Relaxed structures: amorphous Sn64Zn24Al12 oxide

A learned potential made each cell by melting and quenching, and DFT then relaxed it at 0 K.

A cell of the glass, with its volume free (Al4O63Sn24Zn9), relaxed in r2SCAN+rVV10:
100
Lattice="10.7822 0 0 0 10.7822 0 0 0 10.7822" pbc="T T T"
Sn 6.92 4.586 0.097
Sn 6.424 0.722 0.227
O 10.014 5.748 0.222
O 2.997 6.823 0.277
Sn 3.966 5.036 0.397
O 7.245 6.699 0.44
Sn 3.776 8.813 0.418
O 8.478 0.686 0.578
Zn 9.893 3.424 0.602
Sn 1.14 6.181 0.731
O 0.985 2.84 0.81
O 0.628 8.176 0.768
O 6.973 9.344 0.914
O 4.721 10.681 1.105
Zn 9.068 9.381 1.189
O 8.35 4.145 1.426
Al 0.524 1.172 1.536
O 5.485 4.331 1.568
O 2.504 9.629 1.821
O 2.666 4.768 1.907
O 4.723 7.835 1.956
O 6.769 1.746 2.171
O 10.517 10.411 2.244
Sn 6.718 7.816 2.261
Al 0.887 9.077 2.277
O 10.018 2.202 2.384
Sn 9.1 5.84 2.352
O 8.846 7.836 2.431
O 0.362 5.78 2.528
O 1.942 1.379 2.649
Sn 3.633 0.295 2.729
Sn 8.528 0.994 2.837
Al 5.868 3.12 2.821
O 4.333 2.209 2.919
O 7.113 5.991 3.037
Sn 2.621 3.264 3.229
O 7.795 10.062 3.333
O 1.029 8.215 3.764
Zn 4.219 7.935 3.945
O 9.211 4.878 4.144
Zn 1.351 6.089 4.168
O 6.161 8.249 4.179
Zn 9.98 3.146 4.289
O 6.446 3.744 4.332
O 3.845 9.88 4.278
O 1.075 3.591 4.451
O 3.25 6.41 4.56
O 8.865 1.602 4.794
Sn 7.469 5.536 4.995
Sn 7.842 8.969 4.992
O 3.575 3.602 5.061
O 9.826 9.79 5.425
O 2.471 1.028 5.458
O 8.552 7.226 5.498
Sn 0.507 8.515 5.633
Al 3.233 10.321 5.889
O 0.7 6.617 5.986
Zn 6.211 3.041 6.058
Sn 3.934 5.348 6.136
O 5.817 6.114 6.075
Sn 1.875 2.697 6.222
O 7.511 10.323 6.439
Sn 9.376 0.65 6.576
O 7.775 4.263 6.616
O 2.003 9.28 6.602
O 10.624 2.432 6.68
O 5.399 1.669 7.011
O 2.161 4.485 7.003
O 4.532 9.742 6.966
O 5.003 4.131 7.508
O 3.256 6.694 7.609
Sn 6.03 10.75 7.757
O 8.319 1.729 7.941
Sn 9.19 3.57 7.868
Sn 1.353 6.058 7.86
O 10.23 5.295 7.958
Zn 6.417 5.583 7.964
O 2.543 2.139 8.179
Zn 3.58 8.499 8.152
O 10.281 10.519 8.221
O 7.588 7.209 8.378
O 0.33 7.575 8.722
Sn 4.669 2.587 8.781
O 8.093 4.75 9.245
Sn 9.308 6.569 9.275
O 7.234 10.302 9.273
O 4.956 0.682 9.407
O 10.272 2.848 9.479
Zn 9.401 0.908 9.614
O 2.506 9.256 9.635
Sn 1.561 2.959 9.721
O 5.042 8.455 9.66
Sn 0.49 9.394 9.68
O 1.616 5.046 9.764
O 5.371 5.349 9.82
Sn 7.031 8.363 9.922
O 9.199 8.537 10.135
O 6.375 2.672 10.164
O 3.532 3.215 10.359
O 0.506 0.417 10.639

A cell of the glass, with its volume free (Al4O63Sn24Zn9), relaxed in r2SCAN+rVV10:
100
Lattice="10.7955 0 0 0 10.7955 0 0 0 10.7955" pbc="T T T"
O 1.938 7.286 0.012
O 9.733 9.516 0.134
Zn 4.739 1.215 0.402
Sn 8.906 5.506 0.373
O 4.363 3.128 0.636
Zn 10.719 0.518 0.74
O 7.623 4.009 0.785
Zn 0.349 8.257 0.765
Zn 5.744 4.345 1.013
O 1.904 4.91 0.985
Sn 3.611 7.465 0.973
Sn 7.92 2.077 1.05
O 5.149 6.247 1.12
Sn 7.984 9.078 1.083
O 7.891 7.055 1.233
O 2.066 1.507 1.383
O 7.709 0.149 1.699
Sn 2.776 3.297 1.812
O 3.769 9.197 1.968
O 0.716 10.024 1.977
O 9.701 1.691 2.111
O 10.008 5.05 2.08
O 6.307 8.675 2.351
O 4.579 0.631 2.492
O 0.15 7.622 2.596
Sn 2.479 10.737 2.574
Sn 6.395 6.675 2.685
Sn 0.959 5.837 2.822
O 2.839 6.708 2.775
Zn 10.231 3.318 2.936
O 7.292 2.265 3.049
O 6.379 4.718 3.037
O 8.924 9.237 3.133
Al 5.212 9.807 3.154
O 1.342 3.815 3.279
O 3.956 3.233 3.484
Sn 8.495 0.523 3.591
Al 0.093 9.174 3.602
Sn 5.446 1.926 3.937
O 8.01 6.485 3.978
O 6.409 0.027 4.119
O 1.886 9.262 4.112
O 2.373 1.021 4.273
O 5.064 6.871 4.277
O 10.463 0.09 4.414
Al 8.541 8.072 4.453
Zn 2.481 2.963 4.745
O 9.362 3.665 4.656
Sn 7.574 4.502 4.651
Sn 3.02 7.552 4.669
O 4.297 9.339 4.722
O 1.369 6.236 4.883
O 10.145 8.245 5.089
O 6.263 3.137 5.369
O 7.213 8.55 5.485
O 8.335 0.8 5.607
Sn 2.948 10.551 5.734
O 4.538 1.262 5.754
Zn 6.812 10.389 6.014
Zn 10.618 3.895 6.136
Sn 5.819 7.201 6.116
O 1.706 3.525 6.327
Sn 10.189 0.566 6.395
O 7.084 5.639 6.377
O 1.757 8.402 6.442
Sn 0.249 7.065 6.463
O 3.894 7.113 6.586
O 9.804 5.52 6.819
O 1.394 0.368 6.933
Sn 5.389 2.53 7.176
O 10.145 2.387 7.328
O 4.321 4.16 7.396
O 3.707 9.763 7.594
Al 2.748 3.482 7.733
O 9.656 7.896 7.78
O 6.231 10.714 7.809
Sn 8.244 6.479 7.898
O 6.465 7.771 7.946
O 7.159 2.438 7.98
O 9.29 10.659 8.068
O 3.453 1.873 8.188
O 1.49 6.359 8.173
Sn 2.728 7.947 8.18
Sn 2.491 0.24 8.873
Sn 7.669 0.785 8.986
Sn 5.445 9.3 9.02
O 1.646 3.779 9.08
Zn 10.243 9.228 9.051
O 1.462 9.286 9.125
Sn 10.69 2.603 9.208
O 7.77 5.611 9.514
O 4.187 7.849 9.656
O 0.911 1.041 9.844
Sn 1.064 5.539 10.011
O 7.105 9.621 10.098
O 4.098 10.591 10.084
O 9.142 1.632 10.201
O 10.242 4.215 10.213
O 10.304 6.769 10.44
O 6.513 1.542 10.522

A cell of the glass, with its volume free (Al6O64Sn23Zn9), relaxed in r2SCAN+rVV10:
102
Lattice="10.8291 0 0 0 10.8291 0 0 0 10.8291" pbc="T T T"
O 4.746 3.162 0.074
O 8.474 10.568 0.361
O 4.614 5.719 0.46
Zn 0.642 6.181 0.51
O 7.534 7.501 0.453
O 3.592 0.558 0.647
Sn 10.32 9.826 0.713
Sn 1.657 1.515 0.894
O 9.155 5.403 1.228
O 10.307 7.863 1.216
Sn 3.903 9.479 1.176
O 8.501 2.237 1.336
O 1.365 10.314 1.306
Zn 5.768 6.861 1.501
Zn 3.668 4.225 1.57
O 5.989 9.918 1.552
O 2.019 5.597 1.732
Sn 7.729 4.025 1.861
O 2.696 2.681 2.191
O 0.262 2.172 2.343
Sn 8.757 7.085 2.277
O 4.286 7.818 2.269
O 7.011 5.943 2.726
O 10.058 10.521 2.702
O 3.231 10.078 2.972
O 6.249 3.36 3.053
Sn 2.842 6.718 3.145
Al 6.822 9.961 3.074
Sn 9.364 1.62 3.243
O 8.012 8.702 3.215
O 4.291 5.313 3.257
Sn 1.179 10.004 3.335
O 1.413 8.027 3.501
O 8.868 3.642 3.575
O 7.649 0.63 3.767
Sn 1.488 2.718 3.843
O 9.667 6.696 4.035
Sn 5.946 4.909 4.246
O 2.019 0.817 4.344
O 0.652 4.524 4.303
O 5.523 10.115 4.262
Al 3.77 10.771 4.491
Zn 9.469 8.663 4.626
O 10.442 1.837 5.004
O 2.809 3.651 4.994
Sn 9.623 4.927 5.02
O 4.522 1.497 5.138
O 0.235 9.662 5.099
Sn 6.374 0.778 5.343
O 2.722 6.53 5.261
O 7.559 5.554 5.486
Al 1.799 5.043 5.649
Zn 1.617 8.16 5.692
O 3.077 9.704 5.783
O 5.257 4.337 6.084
Zn 1.447 0.131 6.195
O 8.592 8.379 6.293
O 7.093 2.073 6.636
Sn 3.822 2.869 6.561
O 9.095 3.744 6.572
O 0.279 5.591 6.554
O 5.586 7.378 6.595
O 8.668 0.145 6.868
Zn 4.561 9.033 6.908
Sn 9.745 1.905 7.004
Zn 7.129 3.948 7.014
Zn 4.216 5.991 6.966
O 5.806 10.527 6.959
O 2.323 1.717 7.055
Sn 7.451 6.947 7.071
O 2.607 4.636 7.273
O 0.66 8.498 7.404
O 0.183 0.425 7.737
Sn 9.594 9.267 7.861
Sn 7.058 0.641 8.206
O 4.915 2.426 8.209
O 0.284 2.929 8.242
O 3.346 8.008 8.16
O 7.329 5.328 8.332
Sn 0.819 4.874 8.387
Al 1.415 1.507 8.588
O 8.831 7.335 8.594
O 4.744 5.542 8.813
O 7.723 9.604 8.818
O 2.516 0.061 9.046
O 8.472 1.836 9.046
Sn 1.789 9.063 8.981
O 1.84 6.086 9.651
O 10.69 9.256 9.661
O 10.305 5.205 9.841
O 5.922 0.4 9.859
Sn 4.202 1.546 9.863
Sn 3.707 6.907 9.879
O 2.237 2.39 9.976
Sn 8.455 5.911 10.004
Al 5.416 4.562 10.123
O 5.06 8.468 10.446
Sn 6.847 9.42 10.612
O 10.725 1.059 10.692
Al 8.995 1.431 10.674
O 7.085 4.55 10.779
O 2.525 8.37 10.804

A cell of the glass, with its volume free (Al4O63Sn24Zn9), relaxed in r2SCAN+rVV10:
100
Lattice="10.7688 0 0 0 10.7688 0 0 0 10.7688" pbc="T T T"
O 8.176 0.727 0.134
O 4.35 10.258 0.11
O 0.084 7.431 0.237
O 2.822 1.96 0.337
Sn 6.54 7.169 0.272
Zn 4.813 4.449 0.418
Al 4.038 8.584 0.434
O 0.901 10.504 0.363
Sn 1.898 6.315 0.532
Sn 6.236 0.191 0.556
O 2.372 8.255 0.633
O 0.059 2.22 0.819
O 0.329 4.9 0.768
O 6.341 5.327 1.016
O 3.059 4.751 1.26
O 8.238 7.489 1.343
Zn 3.473 0.55 1.546
Sn 1.749 3.226 1.569
O 5.126 7.946 1.71
Sn 10.009 6.526 1.844
O 9.526 9.801 1.756
O 5.315 1.338 2.032
Sn 0.04 0.458 2.178
O 8.97 4.916 2.353
O 1.268 6.574 2.528
O 6.824 10.076 2.452
O 1.903 1.29 2.671
Zn 6.934 5.175 2.884
Sn 8.309 8.843 3.027
O 3.777 9.918 3.136
O 0.934 3.841 3.269
O 9.66 1.624 3.371
O 9.802 7.554 3.544
O 5.296 5.83 3.713
Sn 5 7.9 3.712
Sn 5.638 0.321 3.772
Sn 9.655 3.613 3.766
O 0.679 10.003 3.759
O 7.146 7.465 3.983
O 7.637 3.737 4.063
Sn 1.534 5.701 4.258
Sn 2.372 0.057 4.368
O 4.056 1.239 4.672
O 3.43 7.097 4.716
O 3.044 4.577 4.838
O 8.693 9.605 4.846
O 10.394 5.157 4.872
Zn 10.598 8.698 4.943
Zn 8.914 0.733 5.005
O 5.592 9.454 4.974
O 6.876 1.18 5.201
Al 4.579 5.544 5.339
O 1.649 1.794 5.461
Sn 3.423 2.819 5.603
O 5.248 3.818 5.632
Sn 7.14 3.125 5.846
O 9.325 2.673 5.87
Sn 7.669 7.265 5.913
O 1.175 6.804 5.97
O 2.387 9.78 6.07
O 5.82 6.574 6.283
Zn 2.776 7.832 6.402
O 10.288 0.114 6.507
O 8.258 5.36 6.546
O 9.635 7.748 6.56
Sn 10.395 5.705 6.812
Sn 0.248 1.994 6.934
Zn 6.119 10.257 6.852
O 0.953 4.037 7.121
O 3.712 5.782 7.195
O 7.314 8.709 7.263
O 3.514 2.841 7.547
O 4.33 8.662 7.479
Sn 9.131 9.614 7.573
O 4.761 0.669 7.738
O 6.741 3.002 7.82
O 7.831 0.379 7.879
Sn 3.122 10.287 7.886
O 1.696 1.002 8.168
Sn 5.084 6.968 8.164
Sn 2.687 4.472 8.44
Zn 7.799 4.97 8.513
Al 5.024 2.412 8.553
O 9.842 5.489 8.713
O 10.088 2.073 8.846
O 1.992 9.11 8.921
O 6.81 6.473 9.086
Sn 7.923 1.823 9.251
O 10.034 9.33 9.309
O 4.475 3.974 9.406
O 2.084 6.097 9.354
O 1.406 3.427 9.674
O 5.964 1.707 9.919
Sn 1.182 1.381 10.023
O 8.296 3.689 9.981
Sn 10.264 3.987 9.962
O 4.625 7.302 10.109
Al 0.886 8.895 10.267
O 6.87 9.132 10.486
Zn 8.778 9.542 10.739

A cell of the glass, with its volume free (Al4O63Sn24Zn9), relaxed in r2SCAN+rVV10:
100
Lattice="10.7255 0 0 0 10.7255 0 0 0 10.7255" pbc="T T T"
Sn 1.571 3.35 0.078
O 0.785 9.449 0.266
O 9.052 5.058 0.404
Al 10.711 7.906 0.355
Sn 4.164 7.668 0.618
O 8.979 8.221 0.562
Zn 7.579 1.394 0.723
O 3.675 9.697 0.722
Sn 10.564 0.424 0.823
O 3.351 3.606 0.944
O 2.394 6.762 0.968
O 6.59 10.434 1.041
O 0.079 2.333 1.374
O 0.683 4.663 1.362
Al 9.759 3.815 1.587
O 8.229 2.857 1.732
O 5.714 3.655 1.806
Sn 8.661 6.474 1.768
O 10.689 7.238 2.052
Sn 4.944 10.328 2.21
O 9.186 0.112 2.331
O 3.562 1.201 2.282
O 4.949 8.189 2.465
Sn 1.545 5.943 2.647
O 0.851 10.611 2.695
Sn 4.055 3.093 2.833
O 6.968 5.804 2.763
O 8.309 8.051 2.969
O 9.275 4.776 3.114
Zn 10.038 8.984 3.079
Sn 7.317 3.787 3.268
O 6.061 0.741 3.491
O 2.598 4.303 3.518
Al 10.231 0.955 3.61
O 2.357 7.362 3.724
Sn 2.359 0.489 3.908
O 3.839 9.857 3.924
Zn 7.812 10.698 3.959
Al 3.906 8.066 4.124
O 8.845 1.935 4.179
O 0.915 1.96 4.155
Sn 6.952 7.32 4.213
O 5.61 3.275 4.256
O 0.605 5.579 4.587
O 5.113 6.808 4.638
O 9.872 10.172 4.671
O 3.469 2.026 4.77
O 6.854 9.192 4.928
Sn 1.599 3.554 5.214
Sn 5.425 1.489 5.302
O 7.773 4.077 5.379
Sn 9.486 5.25 5.416
O 8.387 6.869 5.52
Zn 1.768 6.894 5.659
O 1.808 10.428 5.693
O 7.328 0.863 6.041
O 10.434 3.563 5.979
O 3.324 8.087 5.988
Sn 8.788 2.29 6.165
O 2.621 5 6.255
Zn 4.602 6.77 6.498
Sn 0.025 9.865 6.457
O 0.374 7.864 6.641
O 5.085 10.669 6.578
Zn 3.332 9.834 6.813
Sn 6.917 9.606 6.884
O 10.159 1.049 6.963
O 2.079 2.536 7.122
O 5.238 2.593 7.051
O 8.943 9.24 7.297
Zn 6.635 4.047 7.351
O 5.953 7.859 7.446
O 9.44 5.481 7.541
O 5.041 5.296 7.631
Sn 3.408 3.983 7.783
O 8.136 2.969 7.897
Sn 9.611 7.382 7.951
Sn 0.758 1.61 8.327
O 1.03 10.278 8.294
O 3.645 0.096 8.601
Sn 5.298 1.209 8.63
O 6.686 10.389 8.755
Sn 6.176 6.631 9.063
O 7.988 7.599 9.087
Zn 8.992 4.262 9.157
O 4.061 2.846 9.275
O 2.172 4.651 9.261
O 10.694 3.086 9.446
O 6.869 4.752 9.423
O 0.18 7.168 9.522
O 3.131 8.054 9.468
Zn 2.02 6.478 9.637
Sn 2.419 9.928 9.859
O 6.222 2.07 10.204
O 8.949 0.253 10.337
O 1.56 1.19 10.269
Sn 7.584 9.362 10.337
O 4.727 5.865 10.403
O 6.005 8.05 10.528
Sn 5.275 3.875 10.601

A cell of the glass, with its volume free (Al4O63Sn24Zn9), relaxed in r2SCAN+rVV10:
100
Lattice="10.7942 0 0 0 10.7942 0 0 0 10.7942" pbc="T T T"
O 8.059 1.632 0.052
Al 9.535 4.372 0.116
O 5.301 2.309 0.173
O 3.293 9.786 0.214
Sn 7.52 10.341 0.25
O 8.085 5.351 0.375
O 2.34 2.439 0.486
O 7.144 8.444 0.537
Zn 0.899 6.688 0.844
O 10.63 8.418 0.837
Sn 4.083 3.561 0.971
O 2.797 6.987 1.057
O 0.927 0.303 1.175
O 10.014 3.121 1.344
O 5.305 5.092 1.724
Zn 0.909 2.167 1.833
O 8.945 10.662 1.843
O 6.171 10.444 1.935
Sn 8.662 1.861 2.053
Zn 7.137 5.171 2.147
Zn 3.495 9.528 2.104
O 4.81 8.043 2.163
Sn 10.741 9.759 2.322
O 2.806 4.529 2.37
Sn 3.923 6.282 2.546
O 4.197 2.325 2.65
O 6.918 2.544 2.627
O 7.809 7.088 2.629
O 0.43 6.484 2.761
Sn 6.516 8.548 3.036
O 1.781 9.076 3.043
Sn 5.598 1.044 3.243
O 8.523 4.706 3.409
O 1.529 1.963 3.635
Sn 9.406 6.445 3.607
O 3.953 10.583 3.705
O 9.948 8.494 3.941
O 9.211 2.065 3.954
Sn 2.972 3.261 3.986
O 0.166 10.759 4.108
O 7.427 9.82 4.215
O 3.063 6.712 4.317
Sn 1.247 7.598 4.355
Zn 7.761 3.271 4.474
O 5.8 7.429 4.596
Sn 2.182 0.132 4.662
O 4.594 4.339 4.714
O 6.333 1.558 5.03
Al 8.827 9.323 5.133
O 1.907 4.372 5.296
O 10.612 6.349 5.255
Sn 10.271 1.38 5.456
O 3.534 1.903 5.506
O 1.915 9.033 5.715
Sn 3.51 5.554 6.02
O 8.311 7.921 6.101
O 9.028 10.767 6.142
Sn 5.274 2.902 6.169
O 7.082 3.906 6.154
O 1.235 0.97 6.293
O 9.921 3.213 6.332
Sn 6.217 7.783 6.494
Sn 0.41 4.88 6.56
Zn 7.141 0.403 6.654
O 1.869 6.45 6.877
O 5.99 9.666 6.997
O 4.785 6.53 7.131
Zn 2.505 2.15 7.3
O 4.033 3.993 7.329
O 9.505 5.481 7.514
O 5.616 1.54 7.592
Al 9.019 7.205 7.636
O 10.513 8.247 7.635
Sn 8.35 3.795 7.718
Sn 1.764 8.379 7.661
O 1.4 3.747 7.896
O 7.23 6.861 8.072
O 8.191 1.727 8.159
Zn 4.696 10.491 8.293
O 3.641 8.775 8.354
O 3.244 1.077 8.762
Zn 4.886 5.119 8.773
O 6.633 4.015 8.889
O 1.12 10 8.929
Sn 6.394 2.033 9.403
O 9.397 3.455 9.437
Al 9.456 1.548 9.518
O 9.097 7.412 9.493
O 1.581 7.488 9.56
O 6.19 0.013 9.656
O 0.462 1.792 9.659
Sn 10.449 8.858 9.68
Sn 1.519 3.69 9.843
O 9.222 10.468 9.792
O 5.185 6.728 10.014
O 3.367 4.542 10.093
Sn 7.227 6.89 10.118
Sn 2.026 0.479 10.22
Sn 3.506 7.905 10.203
O 0.355 5.054 10.726
